Relaxed structures: R-3m Bi4Se3(0001) on P63mc MoN(11-20)

7 cells of Bi4Se3(0001) on 2 of MoN(11-20), with [5-4-10] along [0001]; the film is strained by +1.4% and −0.3% in the plane and −0.7% along its normal. The learned potential PET-MAD placed the film on the substrate, for up to three pairs of terminations. DFT then relaxed up to 6 Å on each side of the interface, with the rest of the substrate held and the rest of the film rigid, and the same atoms of each slab alone.

The interface (28 Bi, 80 Mo, 80 N and 21 Se atoms), relaxed in r2SCAN+rVV10:
209
Lattice="-11.2741 0 0 -5.6371 -9.9304 0 0 0 40.32" pbc="T T F"
N -12.723 -8.421 7.176
N -7.086 -8.421 7.176
N -9.852 -6.492 7.173
N -4.215 -6.492 7.173
N -12.67 -3.445 7.173
N -7.033 -3.445 7.173
N -9.9 -1.516 7.174
N -4.263 -1.516 7.174
Mo -14.096 -9.929 7.399
Mo -8.459 -9.929 7.399
Mo -14.098 -5.022 7.382
Mo -8.461 -5.022 7.382
Mo -11.279 -4.913 7.382
Mo -5.643 -4.913 7.382
Mo -5.642 -0.01 7.4
Mo -0.005 -0.01 7.4
Mo -11.262 -7.459 8.268
Mo -5.625 -7.459 8.268
Mo -8.445 -2.481 8.269
Mo -2.808 -2.481 8.269
N -15.509 -9.067 8.605
N -9.872 -9.067 8.605
Mo -14.09 -7.423 8.64
Mo -8.453 -7.423 8.64
N -12.631 -5.828 8.591
N -6.993 -5.828 8.591
N -9.813 -4.112 8.594
N -4.176 -4.112 8.594
Mo -11.272 -2.51 8.639
Mo -5.635 -2.51 8.639
N -7.054 -0.872 8.605
N -1.417 -0.872 8.605
N -12.616 -8.264 9.991
N -6.979 -8.264 9.991
N -9.994 -6.638 9.987
N -4.357 -6.638 9.987
Mo -14.101 -5.071 10.043
Mo -8.464 -5.071 10.043
Mo -11.282 -4.865 10.04
Mo -5.645 -4.865 10.04
N -12.811 -3.299 9.989
N -7.174 -3.299 9.989
N -9.799 -1.673 9.988
N -4.162 -1.673 9.988
Mo -11.26 -0.031 10.048
Mo -5.623 -0.031 10.048
Mo -14.08 -9.904 10.052
Mo -8.443 -9.904 10.052
Mo -14.093 -7.408 11.302
Mo -8.456 -7.408 11.302
Mo -11.275 -2.525 11.301
Mo -5.639 -2.525 11.301
N -12.655 -5.793 11.446
N -7.018 -5.793 11.446
N -9.838 -4.14 11.445
N -4.201 -4.14 11.445
N -15.463 -9.115 11.459
N -9.826 -9.115 11.459
Mo -11.275 -7.508 11.546
Mo -5.638 -7.508 11.546
Mo -8.456 -2.421 11.546
Mo -2.819 -2.421 11.546
N -7.004 -0.819 11.46
N -1.367 -0.819 11.46
Mo -11.264 -9.797 12.887
Mo -5.627 -9.797 12.887
N -12.814 -8.275 12.887
N -7.177 -8.275 12.887
N -9.818 -6.619 12.887
N -4.181 -6.619 12.887
Mo -11.299 -4.965 12.887
Mo -8.481 -4.965 12.887
Mo -5.662 -4.965 12.887
Mo -2.844 -4.965 12.887
N -12.637 -3.312 12.887
N -7 -3.312 12.887
N -9.996 -1.655 12.887
N -4.359 -1.655 12.887
Mo -8.446 -0.134 12.887
Mo -2.809 -0.134 12.887
Mo -11.264 -7.515 14.204
Mo -5.627 -7.515 14.204
Mo -8.446 -2.416 14.204
Mo -2.809 -2.416 14.204
N -15.455 -9.104 14.321
N -9.818 -9.104 14.321
N -12.637 -5.792 14.319
N -7 -5.792 14.319
N -9.818 -4.138 14.319
N -4.181 -4.138 14.319
N -7 -0.827 14.321
N -1.362 -0.827 14.321
Mo -14.083 -7.381 14.436
Mo -8.446 -7.381 14.436
Mo -11.264 -2.549 14.436
Mo -5.627 -2.549 14.436
Mo -5.675 -9.902 15.745
N -12.653 -8.273 15.722
N -7.025 -8.275 15.731
N -10.001 -6.625 15.746
N -4.363 -6.625 15.74
Mo -14.082 -5.113 15.738
Mo -8.442 -5.112 15.75
Mo -5.627 -4.813 15.742
N -7.182 -3.301 15.748
N -4.201 -1.655 15.736
N -9.84 -1.649 15.719
Mo -8.486 -0.029 15.729
Mo -2.851 -0.023 15.747
Mo -11.304 -9.902 15.766
Mo -11.259 -4.817 15.755
N -12.82 -3.306 15.752
N -15.453 -9.112 17.143
Mo -14.082 -7.371 17.123
Mo -8.437 -7.37 17.139
N -12.623 -5.807 17.14
N -9.79 -4.109 17.147
Mo -11.252 -2.533 17.114
Mo -5.617 -2.542 17.129
N -9.796 -9.114 17.191
Mo -11.254 -7.569 17.249
Mo -5.626 -7.566 17.239
N -6.972 -5.803 17.155
N -4.169 -4.12 17.154
N -6.984 -0.821 17.161
N -1.365 -0.825 17.173
Mo -2.794 -2.379 17.282
Mo -8.439 -2.349 17.25
N -4.263 -6.57 18.546
Mo -5.599 -9.804 18.633
N -12.766 -8.322 18.579
N -7.139 -8.301 18.621
N -9.899 -6.606 18.567
Mo -8.473 -5.015 18.604
Mo -2.846 -4.997 18.613
Mo -11.293 -4.922 18.593
Mo -5.658 -4.892 18.644
N -12.693 -3.32 18.577
N -7.106 -3.327 18.563
N -9.961 -1.603 18.578
N -4.298 -1.624 18.621
Mo -8.416 -0.105 18.642
Mo -11.238 -9.822 18.659
Mo -2.763 -0.146 18.667
N -15.408 -8.978 19.806
N -12.657 -5.873 19.814
N -9.806 -4.029 19.822
N -6.96 -0.922 19.849
Mo -11.279 -7.474 19.87
Mo -5.601 -7.503 19.873
Mo -14.072 -7.321 19.93
N -6.983 -5.86 19.87
N -4.178 -4.064 19.856
Mo -5.617 -2.625 19.948
Mo -2.774 -2.454 19.938
Mo -8.452 -2.364 19.895
N -1.317 -0.936 19.884
N -9.776 -8.998 19.996
Mo -8.399 -7.246 19.951
Mo -11.226 -2.648 19.989
Se -12.746 -8.54 21.814
Se -9.984 -6.212 21.778
Se -12.636 -3.724 21.834
Se -9.833 -1.257 21.822
Se -4.174 -6.619 21.916
Se -7.164 -3.463 21.869
Se -4.225 -1.816 21.979
Bi -6.655 -8.695 22.295
Bi -9.652 -9.055 22.385
Bi -7.424 -6.048 23.582
Bi -4.755 -4.488 23.622
Bi -7.619 -1.195 23.65
Bi -12.327 -6.541 23.791
Bi -11.671 -2.164 23.99
Se -11.504 -8.644 25.392
Se -10.712 -4.41 25.394
Se -14.611 -6.032 25.549
Se -9.719 -0.378 25.524
Se -6.619 -3.028 25.597
Se -2.638 -1.71 25.61
Se -7.44 -7.45 25.898
Bi -6.635 -9.756 27.398
Bi -13.883 -8.338 27.398
Bi -9.856 -6.919 27.398
Bi -5.83 -5.5 27.398
Bi -13.077 -4.082 27.398
Bi -9.051 -2.663 27.398
Bi -5.024 -1.244 27.398
Se -9.067 -9.276 28.886
Se -5.04 -7.858 28.886
Se -12.288 -6.439 28.886
Se -8.262 -5.02 28.886
Se -4.235 -3.602 28.886
Se -11.483 -2.183 28.886
Se -7.456 -0.764 28.886
Bi -11.508 -8.783 31.449
Bi -7.481 -7.365 31.449
Bi -3.455 -5.946 31.449
Bi -10.702 -4.527 31.449
Bi -6.676 -3.109 31.449
Bi -2.65 -1.69 31.449
Bi -9.897 -0.272 31.449
Bi -6.69 -9.722 33.184
Bi -13.937 -8.303 33.184
Bi -9.911 -6.885 33.184
Bi -5.884 -5.466 33.184
Bi -13.132 -4.047 33.184
Bi -9.105 -2.629 33.184
Bi -5.079 -1.21 33.184

The strained slab of R-3m Bi4Se3(0001) alone (28 Bi and 21 Se atoms), relaxed in r2SCAN+rVV10:
49
Lattice="-11.2741 0 0 -5.6371 -9.9304 0 0 0 24" pbc="T T F"
Se -6.779 -9.613 6.536
Se -14.026 -8.195 6.536
Se -10 -6.776 6.536
Se -5.973 -5.357 6.536
Se -13.221 -3.939 6.536
Se -9.194 -2.52 6.536
Se -5.168 -1.101 6.536
Bi -9.2 -9.138 7.984
Bi -5.173 -7.719 7.984
Bi -12.421 -6.301 7.984
Bi -8.394 -4.882 7.984
Bi -4.368 -3.463 7.984
Bi -11.615 -2.045 7.984
Bi -7.589 -0.626 7.984
Se -11.637 -8.658 9.867
Se -7.611 -7.24 9.867
Se -3.585 -5.821 9.867
Se -10.832 -4.402 9.867
Se -6.806 -2.984 9.867
Se -2.779 -1.565 9.867
Se -10.027 -0.146 9.867
Bi -6.818 -9.601 11.678
Bi -14.065 -8.183 11.678
Bi -10.039 -6.764 11.678
Bi -6.013 -5.346 11.678
Bi -13.26 -3.927 11.678
Bi -9.234 -2.508 11.678
Bi -5.207 -1.09 11.678
Se -9.25 -9.122 13.167
Se -5.223 -7.703 13.167
Se -12.471 -6.284 13.167
Se -8.445 -4.866 13.167
Se -4.418 -3.447 13.167
Se -11.666 -2.028 13.167
Se -7.639 -0.61 13.167
Bi -11.691 -8.629 15.73
Bi -7.664 -7.21 15.73
Bi -3.638 -5.791 15.73
Bi -10.885 -4.373 15.73
Bi -6.859 -2.954 15.73
Bi -2.833 -1.535 15.73
Bi -10.08 -0.117 15.73
Bi -6.873 -9.567 17.464
Bi -14.12 -8.148 17.464
Bi -10.094 -6.73 17.464
Bi -6.067 -5.311 17.464
Bi -13.315 -3.893 17.464
Bi -9.289 -2.474 17.464
Bi -5.262 -1.055 17.464

The interface (28 Bi, 80 Mo, 80 N and 21 Se atoms), relaxed in r2SCAN+rVV10:
209
Lattice="-11.2741 0 0 -5.6371 -9.9304 0 0 0 40.32" pbc="T T F"
N -15.461 -8.974 7.175
N -9.823 -8.974 7.175
N -12.641 -5.943 7.187
N -7.004 -5.943 7.187
N -9.821 -3.992 7.183
N -4.184 -3.992 7.183
N -7.008 -0.961 7.179
N -1.371 -0.961 7.179
Mo -11.246 -7.538 7.375
Mo -5.609 -7.538 7.375
Mo -14.059 -7.394 7.402
Mo -8.422 -7.394 7.402
Mo -11.242 -2.547 7.402
Mo -5.605 -2.547 7.402
Mo -8.424 -2.4 7.376
Mo -2.787 -2.4 7.376
Mo -11.28 -9.888 8.473
Mo -5.643 -9.888 8.473
Mo -14.087 -5.022 8.482
Mo -8.45 -5.022 8.482
Mo -11.267 -4.916 8.492
Mo -5.63 -4.916 8.492
Mo -8.462 -0.05 8.472
Mo -2.825 -0.05 8.472
N -12.726 -8.306 8.616
N -7.089 -8.306 8.616
N -9.934 -6.598 8.597
N -4.297 -6.598 8.597
N -12.751 -3.341 8.598
N -7.114 -3.341 8.598
N -9.909 -1.634 8.616
N -4.272 -1.634 8.616
N -15.43 -9.106 9.995
N -9.793 -9.106 9.995
Mo -14.098 -7.342 10.014
Mo -8.461 -7.342 10.014
N -12.633 -5.787 9.978
N -6.996 -5.787 9.978
N -9.812 -4.152 9.976
N -4.175 -4.152 9.976
Mo -11.28 -2.593 10.012
Mo -5.643 -2.593 10.012
N -6.975 -0.832 9.996
N -1.338 -0.832 9.996
Mo -11.276 -7.515 10.091
Mo -5.639 -7.515 10.091
Mo -8.46 -2.418 10.095
Mo -2.823 -2.418 10.095
Mo -11.269 -9.795 11.421
Mo -5.632 -9.795 11.421
N -12.809 -8.275 11.447
N -7.172 -8.275 11.447
Mo -14.084 -5.022 11.388
Mo -8.447 -5.022 11.388
Mo -11.267 -4.912 11.383
Mo -5.63 -4.912 11.383
N -9.992 -1.658 11.446
N -4.355 -1.658 11.446
Mo -8.45 -0.137 11.422
Mo -2.813 -0.137 11.422
N -9.859 -6.616 11.45
N -4.222 -6.616 11.45
N -12.674 -3.315 11.452
N -7.037 -3.315 11.452
Mo -11.264 -7.515 12.756
Mo -5.627 -7.515 12.756
Mo -8.446 -2.416 12.756
Mo -2.809 -2.416 12.756
N -15.455 -9.104 12.873
N -9.818 -9.104 12.873
N -12.637 -5.792 12.871
N -7 -5.792 12.871
N -9.818 -4.138 12.871
N -4.181 -4.138 12.871
N -7 -0.827 12.873
N -1.362 -0.827 12.873
Mo -14.083 -7.381 12.988
Mo -8.446 -7.381 12.988
Mo -11.264 -2.549 12.988
Mo -5.627 -2.549 12.988
N -12.637 -8.277 14.305
N -7 -8.277 14.305
N -9.996 -6.62 14.305
N -4.359 -6.62 14.305
Mo -14.083 -5.099 14.305
Mo -8.446 -5.099 14.305
Mo -11.264 -4.832 14.305
Mo -5.627 -4.832 14.305
N -12.814 -3.31 14.305
N -7.177 -3.31 14.305
N -9.818 -1.654 14.305
N -4.181 -1.654 14.305
Mo -8.481 0 14.305
Mo -5.662 0 14.305
Mo -2.844 0 14.305
Mo -0.025 0 14.305
Mo -14.083 -7.358 15.645
Mo -8.444 -7.352 15.645
Mo -5.63 -2.572 15.645
N -15.454 -9.119 15.739
N -9.828 -9.105 15.724
N -12.621 -5.776 15.732
N -6.97 -5.777 15.734
N -4.156 -4.153 15.735
N -9.794 -4.149 15.73
Mo -11.266 -2.575 15.652
N -6.996 -0.813 15.74
N -1.361 -0.819 15.731
Mo -11.27 -7.533 15.862
Mo -5.628 -7.546 15.858
Mo -8.45 -2.373 15.86
Mo -2.815 -2.377 15.853
N -9.851 -6.608 17.145
Mo -11.288 -9.792 17.185
Mo -5.655 -9.812 17.179
N -12.823 -8.266 17.173
N -7.177 -8.275 17.154
N -4.221 -6.613 17.16
Mo -14.113 -5.033 17.201
Mo -8.468 -5.029 17.185
Mo -11.294 -4.889 17.176
Mo -5.655 -4.881 17.19
N -12.681 -3.313 17.157
N -7.037 -3.305 17.157
N -9.991 -1.648 17.169
N -4.36 -1.646 17.155
Mo -8.47 -0.115 17.202
Mo -2.838 -0.112 17.18
Mo -2.838 -2.41 18.532
N -15.454 -9.065 18.591
N -9.806 -9.04 18.558
Mo -11.288 -7.496 18.556
Mo -5.656 -7.528 18.551
N -12.638 -5.817 18.594
N -6.969 -5.818 18.579
N -9.805 -4.095 18.573
N -4.165 -4.112 18.601
Mo -8.465 -2.403 18.562
N -1.392 -0.864 18.566
N -6.985 -0.844 18.621
Mo -8.454 -7.35 18.726
Mo -11.274 -2.557 18.733
Mo -5.639 -2.564 18.734
Mo -14.098 -7.353 18.765
N -7.131 -8.38 19.838
N -9.937 -6.509 19.843
N -4.328 -1.532 19.834
Mo -5.699 -9.877 19.853
Mo -11.329 -9.775 19.858
N -12.755 -8.343 19.882
N -4.308 -6.515 19.877
Mo -14.114 -5.059 19.918
Mo -8.445 -5.054 19.906
Mo -11.275 -4.859 19.906
Mo -5.648 -4.861 19.915
N -12.76 -3.417 19.855
N -7.112 -3.394 19.872
N -9.916 -1.565 19.88
Mo -8.503 -0.088 19.91
Mo -2.896 -0.081 19.906
Se -1.449 -1.281 21.701
Se -15.674 -8.817 21.831
Se -9.811 -3.953 21.82
Se -7.104 -6.149 21.859
Se -4.239 -3.699 21.883
Se -9.807 -8.935 22.029
Se -12.565 -5.988 22.008
Bi -6.811 -1.056 22.385
Bi -9.747 -1.34 23.148
Bi -7.393 -9.177 23.464
Bi -9.815 -6.199 23.5
Bi -13.409 -8.344 23.679
Bi -13.132 -3.743 23.658
Bi -5.803 -4.792 23.959
Se -3.321 -5.365 25.446
Se -10.705 -4.036 25.354
Se -2.512 -1.092 25.417
Se -15.383 -9.574 25.54
Se -11.324 -8.075 25.532
Se -7.452 -6.728 25.558
Se -6.602 -2.594 25.555
Bi -8.989 -8.674 27.327
Bi -4.962 -7.255 27.327
Bi -12.21 -5.837 27.327
Bi -8.183 -4.418 27.327
Bi -4.157 -3 27.327
Bi -11.405 -1.581 27.327
Bi -7.378 -0.162 27.327
Se -6.557 -9.154 28.815
Se -13.804 -7.736 28.815
Se -9.778 -6.317 28.815
Se -5.751 -4.898 28.815
Se -12.999 -3.48 28.815
Se -8.972 -2.061 28.815
Se -4.946 -0.642 28.815
Bi -15.39 -9.647 31.378
Bi -11.363 -8.228 31.378
Bi -7.337 -6.81 31.378
Bi -3.31 -5.391 31.378
Bi -10.558 -3.973 31.378
Bi -6.532 -2.554 31.378
Bi -2.505 -1.135 31.378
Bi -8.934 -8.709 33.113
Bi -4.907 -7.29 33.113
Bi -12.155 -5.871 33.113
Bi -8.128 -4.453 33.113
Bi -4.102 -3.034 33.113
Bi -11.35 -1.615 33.113
Bi -7.323 -0.197 33.113

The interface (28 Bi, 80 Mo, 80 N and 21 Se atoms), relaxed in r2SCAN+rVV10:
209
Lattice="-11.2741 0 0 -5.6371 -9.9304 0 0 0 40.32" pbc="T T F"
N -7.031 -0.942 6.637
N -1.393 -0.942 6.637
N -9.823 -3.999 6.667
N -4.186 -3.999 6.667
Mo -11.24 -2.503 6.796
Mo -5.603 -2.503 6.796
Mo -8.433 -2.4 6.778
Mo -2.796 -2.4 6.778
N -12.71 -3.398 7.913
N -7.073 -3.398 7.913
Mo -11.167 -4.874 8.048
Mo -5.53 -4.874 8.048
N -9.873 -1.59 7.974
N -4.236 -1.59 7.974
N -12.69 -8.374 8.074
N -7.053 -8.374 8.074
N -9.914 -6.528 8.057
N -4.277 -6.528 8.057
Mo -8.53 -4.951 8.093
Mo -2.893 -4.951 8.093
Mo -8.362 -0.081 8.08
Mo -5.73 -0.061 8.053
Mo -2.725 -0.081 8.08
Mo -0.093 -0.061 8.053
Mo -14.089 -7.385 9.114
Mo -8.452 -7.385 9.114
N -15.476 -9.074 9.293
N -9.838 -9.074 9.293
N -12.646 -5.821 9.297
N -7.009 -5.821 9.297
N -9.85 -4.119 9.432
N -4.212 -4.119 9.432
Mo -11.282 -2.515 9.356
Mo -8.462 -2.458 9.45
Mo -5.645 -2.515 9.356
Mo -2.825 -2.458 9.45
N -7.002 -0.856 9.433
N -1.365 -0.856 9.433
Mo -11.27 -7.479 9.464
Mo -5.633 -7.479 9.464
Mo -11.261 -9.791 10.804
Mo -5.623 -9.791 10.804
N -12.807 -8.261 10.815
N -7.17 -8.261 10.815
N -9.79 -6.657 10.806
N -4.153 -6.657 10.806
Mo -14.062 -4.999 10.795
Mo -11.268 -5.049 10.796
Mo -8.425 -4.999 10.795
Mo -5.631 -5.049 10.796
N -12.627 -3.328 10.813
N -6.99 -3.328 10.813
N -9.979 -1.654 10.815
N -4.342 -1.654 10.815
Mo -8.465 -0.09 10.831
Mo -2.827 -0.09 10.831
Mo -11.264 -7.515 12.129
Mo -5.627 -7.515 12.129
Mo -8.446 -2.416 12.129
Mo -2.809 -2.416 12.129
N -15.455 -9.104 12.246
N -9.818 -9.104 12.246
N -12.637 -5.792 12.243
N -7 -5.792 12.243
N -9.818 -4.138 12.243
N -4.181 -4.138 12.243
N -7 -0.827 12.246
N -1.362 -0.827 12.246
Mo -14.083 -7.381 12.36
Mo -8.446 -7.381 12.36
Mo -11.264 -2.549 12.36
Mo -5.627 -2.549 12.36
N -12.637 -8.277 13.678
N -7 -8.277 13.678
N -9.996 -6.62 13.678
N -4.359 -6.62 13.678
Mo -14.083 -5.099 13.678
Mo -8.446 -5.099 13.678
Mo -11.264 -4.832 13.678
Mo -5.627 -4.832 13.678
N -12.814 -3.31 13.678
N -7.177 -3.31 13.678
N -9.818 -1.654 13.678
N -4.181 -1.654 13.678
Mo -8.481 0 13.678
Mo -5.662 0 13.678
Mo -2.844 0 13.678
Mo -0.025 0 13.678
Mo -14.083 -7.381 14.995
Mo -8.446 -7.381 14.995
Mo -11.264 -2.549 14.995
Mo -5.627 -2.549 14.995
N -15.455 -9.104 15.11
N -9.818 -9.104 15.11
N -12.637 -5.792 15.113
N -7 -5.792 15.113
N -9.818 -4.138 15.113
N -4.181 -4.138 15.113
N -7 -0.827 15.11
N -1.362 -0.827 15.11
Mo -11.266 -7.498 15.244
Mo -8.441 -2.403 15.234
Mo -2.81 -2.401 15.224
Mo -5.628 -7.504 15.254
Mo -11.271 -9.79 16.536
Mo -5.625 -9.799 16.549
N -12.816 -8.262 16.528
N -7.186 -8.273 16.54
N -9.807 -6.635 16.535
N -4.172 -6.637 16.536
Mo -11.297 -5.008 16.547
Mo -8.471 -5.002 16.529
Mo -5.661 -4.999 16.533
N -12.639 -3.332 16.528
N -9.983 -1.641 16.543
N -4.361 -1.644 16.546
Mo -8.456 -0.113 16.544
Mo -2.827 -0.12 16.546
Mo -14.108 -5.019 16.571
N -7.008 -3.322 16.554
Mo -11.274 -7.503 17.881
Mo -5.626 -7.509 17.907
N -9.829 -4.119 17.903
N -4.222 -4.128 17.93
Mo -2.801 -2.427 17.92
N -1.342 -0.866 17.877
N -7.017 -0.846 17.901
N -9.83 -9.092 18
N -12.617 -5.811 18.042
N -6.981 -5.813 17.996
Mo -8.452 -2.437 17.967
N -15.454 -9.075 18.056
Mo -11.247 -2.514 18.057
Mo -5.623 -2.495 18.069
Mo -14.079 -7.351 18.163
Mo -8.428 -7.389 18.163
N -12.734 -8.361 19.242
Mo -8.504 -5.059 19.235
N -7.053 -8.348 19.264
N -9.917 -6.531 19.267
N -4.283 -6.523 19.27
Mo -2.882 -4.995 19.292
Mo -11.202 -4.827 19.346
N -12.727 -3.355 19.299
Mo -8.387 -0.106 19.275
Mo -2.788 -0.061 19.304
Mo -0.124 -0.015 19.259
Mo -5.597 -4.796 19.364
N -7.134 -3.347 19.429
Mo -5.694 -0.03 19.374
N -4.206 -1.622 19.461
N -9.919 -1.544 19.478
N -9.723 -3.982 20.584
N -1.385 -1.023 20.578
N -4.243 -4.042 20.675
Mo -11.328 -2.624 20.676
Mo -5.624 -2.515 20.66
N -7.041 -0.925 20.65
Mo -2.771 -2.625 20.785
Mo -8.465 -2.37 20.773
Se -9.816 -8.928 21.191
Se -12.714 -4.638 21.858
Se -5.755 -7.347 22.671
Se -13.043 -8.622 22.841
Se -6.946 -3.212 22.795
Se -10.266 -1.558 22.822
Se -9.623 -5.95 22.915
Bi -3.864 -1.096 22.986
Bi -6.79 -9.809 24.122
Bi -14.748 -6.895 24.241
Bi -10.665 -8.144 24.324
Bi -7.236 -5.618 24.34
Bi -11.093 -3.976 24.278
Bi -7.884 -1.002 24.451
Se -15.292 -9.04 26.011
Se -8.061 -7.903 26.037
Se -12.083 -6.297 26.031
Se -8.862 -3.489 26.11
Se -1.563 -2.058 26.069
Se -4.855 -4.939 26.178
Se -5.688 -0.629 26.216
Bi -12.892 -8.682 27.938
Bi -5.644 -7.264 27.938
Bi -9.671 -5.845 27.938
Bi -13.697 -4.427 27.938
Bi -6.449 -3.008 27.938
Bi -10.476 -1.589 27.938
Bi -3.228 -0.171 27.938
Se -6.433 -9.621 29.427
Se -10.46 -8.203 29.427
Se -14.486 -6.784 29.427
Se -7.238 -5.365 29.427
Se -11.265 -3.947 29.427
Se -4.017 -2.528 29.427
Se -8.044 -1.109 29.427
Bi -15.267 -9.128 31.989
Bi -8.019 -7.71 31.989
Bi -12.045 -6.291 31.989
Bi -4.798 -4.872 31.989
Bi -8.824 -3.454 31.989
Bi -1.576 -2.035 31.989
Bi -5.603 -0.616 31.989
Bi -12.837 -8.648 33.724
Bi -5.589 -7.229 33.724
Bi -9.616 -5.811 33.724
Bi -13.642 -4.392 33.724
Bi -6.395 -2.974 33.724
Bi -10.421 -1.555 33.724
Bi -3.173 -0.136 33.724
